Relaxed structures from a DFT study of an adlayer of atomic N on Si-terminated CoSi2(111)

They can include metastable forms and reference structures, such as a clean host or a free molecule. Learned potentials proposed many of the starting structures, and made any amorphous part.

A slab (Co36N16Si72), relaxed in rev-vdW-DF2 with the first 54 atoms held:
124
Lattice="11.3475 0 0 -5.6737 9.8272 0 0 0 25" pbc="T T F"
Si 0 2.184 6
Si 3.783 2.184 6
Si 7.565 2.184 6
Si -1.891 5.46 6
Si 1.891 5.46 6
Si 5.674 5.46 6
Si -3.782 8.735 6
Si 0 8.735 6
Si 3.783 8.735 6
Co 1.891 1.092 6.772
Co 5.674 1.092 6.772
Co 9.456 1.092 6.772
Co 0 4.368 6.772
Co 3.783 4.368 6.772
Co 7.565 4.368 6.772
Co -1.891 7.643 6.772
Co 1.891 7.643 6.772
Co 5.674 7.643 6.772
Si 0 0 7.544
Si 3.783 0 7.544
Si 7.565 0 7.544
Si -1.891 3.276 7.544
Si 1.891 3.276 7.544
Si 5.674 3.276 7.544
Si -3.783 6.552 7.544
Si 0 6.552 7.544
Si 3.783 6.552 7.544
Si 1.891 1.092 9.088
Si 5.674 1.092 9.088
Si 9.456 1.092 9.088
Si 0 4.368 9.088
Si 3.783 4.368 9.088
Si 7.565 4.368 9.088
Si -1.891 7.643 9.088
Si 1.891 7.643 9.088
Si 5.674 7.643 9.088
Co 0 0 9.861
Co 3.783 0 9.861
Co 7.565 0 9.861
Co -1.891 3.276 9.861
Co 1.891 3.276 9.861
Co 5.674 3.276 9.861
Co -3.783 6.552 9.861
Co 0 6.552 9.861
Co 3.783 6.552 9.861
Si 0 2.184 10.633
Si 3.783 2.184 10.633
Si 7.565 2.184 10.633
Si -1.891 5.46 10.633
Si 1.891 5.46 10.633
Si 5.674 5.46 10.633
Si -3.782 8.735 10.633
Si 0 8.735 10.633
Si 3.783 8.735 10.633
Si 5.62 3.266 12.139
Si 9.418 3.274 12.146
Si 7.588 0.003 12.205
Si 1.846 3.274 12.16
Si 3.735 6.527 12.179
Si 7.554 6.514 12.16
Si 0.049 6.622 12.162
Si -5.609 9.789 12.169
Si -1.826 9.796 12.223
Co -0.057 2.179 12.934
Co 3.698 2.182 12.873
Co 7.509 2.282 12.909
Co 5.617 5.385 12.927
Co -1.847 5.474 12.906
Co 1.793 5.442 12.954
Co -3.71 8.634 13.149
Co 3.878 8.735 13.055
Co 0.122 8.865 13.394
Si 1.898 1.074 13.626
Si -0.007 4.308 13.634
Si -1.689 7.65 13.615
Si 9.277 1.179 13.741
Si 5.52 1.304 13.741
Si 5.705 7.515 13.708
Si 3.73 4.255 13.798
Si 7.529 4.438 13.796
Si 1.979 7.684 13.797
Co 7.189 1.271 15.148
Si -0.053 1.815 15.121
Si -1.745 5.301 15.082
Si 2.087 5.619 15.112
Si 5.485 5.461 15.206
Si 4.696 9.242 15.194
Si -3.275 7.704 15.345
Co 3.682 7.239 15.382
Co -4.246 9.774 15.524
Si 0.196 9.022 15.888
Co 6.006 7.511 16.046
Co 9.405 1.283 16.111
Co 7.556 5.386 16.053
Co 3.71 4.616 16.175
N 0.698 2.793 16.309
Si 7.741 3.043 16.3
Si 5.124 1.843 16.528
Si 2.133 1.95 16.534
N 1.659 9.769 16.484
N 3.642 2.7 16.61
Co -0.226 4.357 16.571
N 1.496 5.162 16.661
N 0.063 7.564 16.738
N 4.643 0.178 16.773
Co -1.589 6.645 16.754
Si 2.958 8.871 17.082
N 9.309 3.215 17.168
Si -2.507 9.212 17.166
N 6.326 2.786 17.447
N 1.756 0.47 17.547
Si 5.846 9.365 17.547
N 9.92 0.125 17.642
Si 1.061 6.538 17.604
Si 4.253 6.699 17.637
Si 6.048 4.44 17.77
Si -2.215 4.766 17.9
Si 7.351 6.908 17.939
N 2.626 7.397 18.048
N 4.539 5.09 18.075
N -0.603 5.469 18.084
N 5.785 7.707 18.226
N -2.601 7.842 18.171
N 7.484 5.224 18.529

A slab (Co36N16Si72), relaxed in rev-vdW-DF2 with the first 54 atoms held:
124
Lattice="11.3475 0 0 -5.6737 9.8272 0 0 0 25" pbc="T T F"
Si 0 2.184 6
Si 3.783 2.184 6
Si 7.565 2.184 6
Si -1.891 5.46 6
Si 1.891 5.46 6
Si 5.674 5.46 6
Si -3.782 8.735 6
Si 0 8.735 6
Si 3.783 8.735 6
Co 1.891 1.092 6.772
Co 5.674 1.092 6.772
Co 9.456 1.092 6.772
Co 0 4.368 6.772
Co 3.783 4.368 6.772
Co 7.565 4.368 6.772
Co -1.891 7.643 6.772
Co 1.891 7.643 6.772
Co 5.674 7.643 6.772
Si 0 0 7.544
Si 3.783 0 7.544
Si 7.565 0 7.544
Si -1.891 3.276 7.544
Si 1.891 3.276 7.544
Si 5.674 3.276 7.544
Si -3.783 6.552 7.544
Si 0 6.552 7.544
Si 3.783 6.552 7.544
Si 1.891 1.092 9.088
Si 5.674 1.092 9.088
Si 9.456 1.092 9.088
Si 0 4.368 9.088
Si 3.783 4.368 9.088
Si 7.565 4.368 9.088
Si -1.891 7.643 9.088
Si 1.891 7.643 9.088
Si 5.674 7.643 9.088
Co 0 0 9.861
Co 3.783 0 9.861
Co 7.565 0 9.861
Co -1.891 3.276 9.861
Co 1.891 3.276 9.861
Co 5.674 3.276 9.861
Co -3.783 6.552 9.861
Co 0 6.552 9.861
Co 3.783 6.552 9.861
Si 0 2.184 10.633
Si 3.783 2.184 10.633
Si 7.565 2.184 10.633
Si -1.891 5.46 10.633
Si 1.891 5.46 10.633
Si 5.674 5.46 10.633
Si -3.782 8.735 10.633
Si 0 8.735 10.633
Si 3.783 8.735 10.633
Si 5.621 3.265 12.139
Si 9.418 3.274 12.145
Si 7.589 0.003 12.204
Si 1.847 3.274 12.159
Si 3.735 6.527 12.179
Si 7.554 6.514 12.16
Si 0.049 6.623 12.162
Si -5.61 9.788 12.169
Si -1.826 9.796 12.223
Co -0.057 2.179 12.934
Co 3.699 2.181 12.873
Co 7.51 2.282 12.91
Co 5.616 5.385 12.927
Co -1.847 5.474 12.905
Co 1.793 5.441 12.953
Co -3.71 8.633 13.149
Co 3.877 8.734 13.055
Co 0.122 8.866 13.394
Si 1.898 1.073 13.626
Si -0.007 4.308 13.634
Si -1.689 7.65 13.615
Si 9.278 1.178 13.741
Si 5.52 1.305 13.742
Si 5.705 7.515 13.708
Si 3.729 4.255 13.798
Si 7.529 4.438 13.796
Si 1.979 7.684 13.797
Co 7.19 1.269 15.149
Si -0.051 1.813 15.12
Si -1.746 5.301 15.081
Si 2.086 5.619 15.112
Si 5.485 5.461 15.206
Si 4.695 9.241 15.194
Si -3.276 7.702 15.345
Co 3.681 7.237 15.381
Co -4.246 9.773 15.524
Si 0.195 9.018 15.885
Co 6.005 7.511 16.046
Co 9.406 1.283 16.11
Co 7.556 5.385 16.054
Co 3.708 4.614 16.175
N 0.698 2.792 16.308
Si 7.742 3.042 16.297
Si 5.122 1.841 16.526
Si 2.132 1.948 16.534
N 1.657 9.766 16.483
N 3.641 2.698 16.611
Co -0.226 4.356 16.569
N 1.496 5.16 16.661
N 0.062 7.561 16.739
N 4.641 0.175 16.77
Co -1.589 6.643 16.754
Si 2.957 8.869 17.08
N 9.309 3.211 17.167
Si -2.508 9.21 17.165
N 6.326 2.783 17.444
N 1.755 0.467 17.547
Si 5.845 9.363 17.548
N 9.919 0.123 17.64
Si 1.061 6.536 17.604
Si 4.254 6.698 17.637
Si 6.046 4.438 17.767
Si -2.215 4.763 17.898
Si 7.35 6.907 17.939
N 2.627 7.396 18.046
N 4.538 5.089 18.074
N -0.602 5.467 18.083
N 5.784 7.706 18.227
N -2.602 7.84 18.171
N 7.483 5.222 18.525

A slab (Co36N16Si72), relaxed in rev-vdW-DF2 with the first 54 atoms held:
124
Lattice="11.3475 0 0 -5.6737 9.8272 0 0 0 25" pbc="T T F"
Si 0 2.184 6
Si 3.783 2.184 6
Si 7.565 2.184 6
Si -1.891 5.46 6
Si 1.891 5.46 6
Si 5.674 5.46 6
Si -3.782 8.735 6
Si 0 8.735 6
Si 3.783 8.735 6
Co 1.891 1.092 6.772
Co 5.674 1.092 6.772
Co 9.456 1.092 6.772
Co 0 4.368 6.772
Co 3.783 4.368 6.772
Co 7.565 4.368 6.772
Co -1.891 7.643 6.772
Co 1.891 7.643 6.772
Co 5.674 7.643 6.772
Si 0 0 7.544
Si 3.783 0 7.544
Si 7.565 0 7.544
Si -1.891 3.276 7.544
Si 1.891 3.276 7.544
Si 5.674 3.276 7.544
Si -3.783 6.552 7.544
Si 0 6.552 7.544
Si 3.783 6.552 7.544
Si 1.891 1.092 9.088
Si 5.674 1.092 9.088
Si 9.456 1.092 9.088
Si 0 4.368 9.088
Si 3.783 4.368 9.088
Si 7.565 4.368 9.088
Si -1.891 7.643 9.088
Si 1.891 7.643 9.088
Si 5.674 7.643 9.088
Co 0 0 9.861
Co 3.783 0 9.861
Co 7.565 0 9.861
Co -1.891 3.276 9.861
Co 1.891 3.276 9.861
Co 5.674 3.276 9.861
Co -3.783 6.552 9.861
Co 0 6.552 9.861
Co 3.783 6.552 9.861
Si 0 2.184 10.633
Si 3.783 2.184 10.633
Si 7.565 2.184 10.633
Si -1.891 5.46 10.633
Si 1.891 5.46 10.633
Si 5.674 5.46 10.633
Si -3.782 8.735 10.633
Si 0 8.735 10.633
Si 3.783 8.735 10.633
Si -1.819 3.291 12.133
Si 3.684 6.561 12.147
Si 7.523 6.563 12.115
Si 7.492 0.053 12.227
Si 1.957 3.198 12.194
Si 5.653 3.186 12.203
Si 0.048 6.59 12.186
Si -5.612 9.815 12.166
Si 3.816 0.035 12.255
Co 5.561 5.445 12.824
Co 0.061 2.189 12.937
Co -1.894 5.491 12.855
Co 3.749 8.762 12.852
Co 1.848 5.401 13.008
Co 7.63 2.326 13.063
Co -3.816 8.654 13.186
Co 0.028 8.799 13.378
Co 3.897 2.059 13.473
Si 9.444 1.058 13.619
Si 3.76 4.281 13.58
Si 7.45 4.519 13.621
Si 5.581 7.577 13.637
Si -1.828 7.663 13.571
Si -0.038 4.34 13.748
Si 1.916 1.024 13.832
Si 1.935 7.621 13.783
Si 5.899 1.138 14.085
Si -1.958 5.554 14.969
Si -0.095 1.811 15.063
Si 5.377 5.326 15.052
Si 3.986 8.735 15.06
Si 2.204 5.393 15.243
Si 8.159 2.49 15.262
Si -3.629 7.636 15.289
Co -4.708 9.628 15.629
Co 3.788 3.943 15.818
Si -0.151 8.832 15.903
Co 7.382 5.385 16.006
Co 5.526 7.352 15.961
Co 2.446 7.508 16.015
Co 9.555 0.846 16.056
Si 4.251 1.694 16.23
N 8.785 3.85 16.235
Co -0.574 4.413 16.237
Co 6.799 1.249 16.27
N 1.107 5.095 16.527
N 4.171 0.006 16.604
N -0.058 2.622 16.609
N 1.457 9.309 16.579
Co -1.986 6.688 16.825
N 2.911 2.504 16.905
Si 1.414 1.862 17.002
N 5.662 2.494 16.965
N -0.336 7.537 16.997
Si -2.962 9.048 17.158
Si 5.762 4.153 17.34
Si 3.938 6.459 17.491
Si 0.593 6.287 17.621
Si 5.39 9.156 17.554
N 1.274 0.255 17.697
N 4.243 4.815 17.684
Si -2.548 4.711 17.767
Si 2.532 8.889 17.825
Si 6.972 6.702 17.91
N 9.574 0.032 17.988
N -0.957 5.265 18.043
N 2.33 7.137 18.091
N 5.382 7.446 18.146
N -3.059 7.718 18.243
N 7.105 4.929 18.332

A slab (Co36N16Si72), relaxed in rev-vdW-DF2 with the first 54 atoms held:
124
Lattice="11.3475 0 0 -5.6737 9.8272 0 0 0 25" pbc="T T F"
Si 0 2.184 6
Si 3.783 2.184 6
Si 7.565 2.184 6
Si -1.891 5.46 6
Si 1.891 5.46 6
Si 5.674 5.46 6
Si -3.782 8.735 6
Si 0 8.735 6
Si 3.783 8.735 6
Co 1.891 1.092 6.772
Co 5.674 1.092 6.772
Co 9.456 1.092 6.772
Co 0 4.368 6.772
Co 3.783 4.368 6.772
Co 7.565 4.368 6.772
Co -1.891 7.643 6.772
Co 1.891 7.643 6.772
Co 5.674 7.643 6.772
Si 0 0 7.544
Si 3.783 0 7.544
Si 7.565 0 7.544
Si -1.891 3.276 7.544
Si 1.891 3.276 7.544
Si 5.674 3.276 7.544
Si -3.783 6.552 7.544
Si 0 6.552 7.544
Si 3.783 6.552 7.544
Si 1.891 1.092 9.088
Si 5.674 1.092 9.088
Si 9.456 1.092 9.088
Si 0 4.368 9.088
Si 3.783 4.368 9.088
Si 7.565 4.368 9.088
Si -1.891 7.643 9.088
Si 1.891 7.643 9.088
Si 5.674 7.643 9.088
Co 0 0 9.861
Co 3.783 0 9.861
Co 7.565 0 9.861
Co -1.891 3.276 9.861
Co 1.891 3.276 9.861
Co 5.674 3.276 9.861
Co -3.783 6.552 9.861
Co 0 6.552 9.861
Co 3.783 6.552 9.861
Si 0 2.184 10.633
Si 3.783 2.184 10.633
Si 7.565 2.184 10.633
Si -1.891 5.46 10.633
Si 1.891 5.46 10.633
Si 5.674 5.46 10.633
Si -3.782 8.735 10.633
Si 0 8.735 10.633
Si 3.783 8.735 10.633
Si 3.72 6.575 12.145
Si 7.466 6.557 12.135
Si 5.692 3.219 12.209
Si -1.869 3.29 12.154
Si 1.94 3.26 12.174
Si 0.023 6.615 12.185
Si -5.585 9.793 12.163
Si 7.476 0.114 12.272
Si -1.794 9.772 12.257
Co -1.903 5.535 12.796
Co 0.039 2.172 12.878
Co 5.486 5.428 12.925
Co 3.781 8.794 12.866
Co 3.829 2.115 12.988
Co 1.85 5.469 12.954
Co 7.624 2.316 13.242
Co -3.776 8.621 13.189
Si 1.955 7.693 13.59
Co 0.06 8.886 13.627
Si 1.98 1.032 13.669
Si 9.441 1.056 13.703
Si -0.026 4.349 13.659
Si 7.384 4.562 13.697
Si -1.756 7.645 13.681
Si 5.555 7.618 13.708
Si 3.642 4.206 13.845
Si 5.681 1.305 14.165
Si -2.067 5.356 14.914
Si 0.034 1.73 14.968
Si 8.663 3.006 15.203
Si 5.207 5.455 15.21
Si 2.046 5.752 15.166
Si 3.873 8.789 15.176
Si -3.567 7.61 15.289
Co -4.395 9.692 15.559
Co 1.831 7.894 15.802
Co -0.446 4.349 16
Co 7.3 5.504 16.042
Co 5.589 7.533 16.01
Si -0.15 9.028 16.091
Co 9.604 1.151 16.163
Co 7.025 1.666 16.229
Co 3.454 4.426 16.192
N 0.053 2.575 16.486
N 1.33 4.949 16.547
Co -1.846 6.625 16.62
Si 4.472 1.781 16.656
N -0.12 7.448 16.793
N 4.241 0.092 16.898
Si 1.561 1.857 16.863
N 3.029 2.608 16.856
N 8.519 2.71 16.95
N 1.29 9.703 16.856
Si -2.885 9.07 17.209
N 5.793 2.547 17.376
Si 5.748 4.238 17.475
Si 8.788 4.366 17.48
Si 4.134 6.592 17.511
Si 5.49 9.236 17.534
Si 0.473 6.063 17.558
Si 2.676 9.106 17.616
N 1.374 0.297 17.663
N 2.581 7.386 17.708
N -1.052 5.132 17.817
Si 7.132 6.754 17.924
N 9.719 0.173 17.988
N 4.329 4.992 18.011
N 7.236 4.977 18.177
N 5.587 7.561 18.187
N -2.83 7.682 18.18

A slab (Co36N16Si72), relaxed in rev-vdW-DF2 with the first 54 atoms held:
124
Lattice="11.3475 0 0 -5.6737 9.8272 0 0 0 25" pbc="T T F"
Si 0 2.184 6
Si 3.783 2.184 6
Si 7.565 2.184 6
Si -1.891 5.46 6
Si 1.891 5.46 6
Si 5.674 5.46 6
Si -3.782 8.735 6
Si 0 8.735 6
Si 3.783 8.735 6
Co 1.891 1.092 6.772
Co 5.674 1.092 6.772
Co 9.456 1.092 6.772
Co 0 4.368 6.772
Co 3.783 4.368 6.772
Co 7.565 4.368 6.772
Co -1.891 7.643 6.772
Co 1.891 7.643 6.772
Co 5.674 7.643 6.772
Si 0 0 7.544
Si 3.783 0 7.544
Si 7.565 0 7.544
Si -1.891 3.276 7.544
Si 1.891 3.276 7.544
Si 5.674 3.276 7.544
Si -3.783 6.552 7.544
Si 0 6.552 7.544
Si 3.783 6.552 7.544
Si 1.891 1.092 9.088
Si 5.674 1.092 9.088
Si 9.456 1.092 9.088
Si 0 4.368 9.088
Si 3.783 4.368 9.088
Si 7.565 4.368 9.088
Si -1.891 7.643 9.088
Si 1.891 7.643 9.088
Si 5.674 7.643 9.088
Co 0 0 9.861
Co 3.783 0 9.861
Co 7.565 0 9.861
Co -1.891 3.276 9.861
Co 1.891 3.276 9.861
Co 5.674 3.276 9.861
Co -3.783 6.552 9.861
Co 0 6.552 9.861
Co 3.783 6.552 9.861
Si 0 2.184 10.633
Si 3.783 2.184 10.633
Si 7.565 2.184 10.633
Si -1.891 5.46 10.633
Si 1.891 5.46 10.633
Si 5.674 5.46 10.633
Si -3.782 8.735 10.633
Si 0 8.735 10.633
Si 3.783 8.735 10.633
Si -1.863 3.319 12.144
Si 3.732 6.582 12.132
Si 7.44 6.563 12.144
Si 1.949 3.243 12.168
Si 5.716 3.208 12.222
Si 0.016 6.645 12.194
Si -5.588 9.801 12.172
Si 7.482 0.124 12.278
Si -1.822 9.76 12.267
Co -1.928 5.58 12.791
Co 0.05 2.18 12.869
Co 5.48 5.408 12.925
Co 1.871 5.467 12.929
Co 3.776 8.792 12.867
Co 3.842 2.094 13.003
Co -3.809 8.638 13.191
Co 7.69 2.34 13.251
Si -0.039 4.407 13.553
Si 1.95 7.687 13.571
Co 0.041 8.849 13.606
Si 1.961 1.04 13.743
Si 9.486 1.029 13.721
Si 7.415 4.586 13.728
Si 5.53 7.6 13.7
Si 3.635 4.181 13.818
Si -1.791 7.651 13.765
Si 5.77 1.264 14.064
Si 0.024 1.906 15.027
Si -1.987 5.434 14.96
Si 2.063 5.741 15.144
Si 8.792 2.986 15.164
Si 5.147 5.428 15.203
Si 3.838 8.762 15.178
Si -3.689 7.672 15.271
Co -4.561 9.713 15.624
Co -0.469 4.057 15.721
Co 1.791 7.877 15.774
Co 7.267 5.498 15.993
Co 5.527 7.495 16.001
Co 7.056 1.593 16.093
Si -0.208 9.025 16.078
Co 9.671 1.075 16.206
Co 3.375 4.288 16.173
N 1.236 4.869 16.403
Co -2.066 6.85 16.58
N -0.101 2.431 16.743
N -0.219 7.446 16.782
N 1.238 9.674 16.835
N 4.164 0.091 16.91
N 8.477 2.649 16.875
Si 4.288 1.773 16.996
Si 1.43 1.789 17.066
N 5.763 2.505 17.206
N 2.87 2.594 17.206
Si 5.711 4.211 17.325
Si 0.201 5.909 17.275
Si -2.946 9.003 17.254
Si 8.685 4.291 17.415
Si 4.08 6.559 17.51
Si 2.614 9.068 17.617
Si 5.418 9.163 17.602
N 1.306 0.195 17.746
N -1.219 5.098 17.73
N 2.549 7.359 17.656
N 4.281 4.933 17.909
Si 7.092 6.707 17.95
N 9.653 0.112 18.05
N 7.169 4.922 18.123
N 5.519 7.478 18.199
N -2.936 7.68 18.317
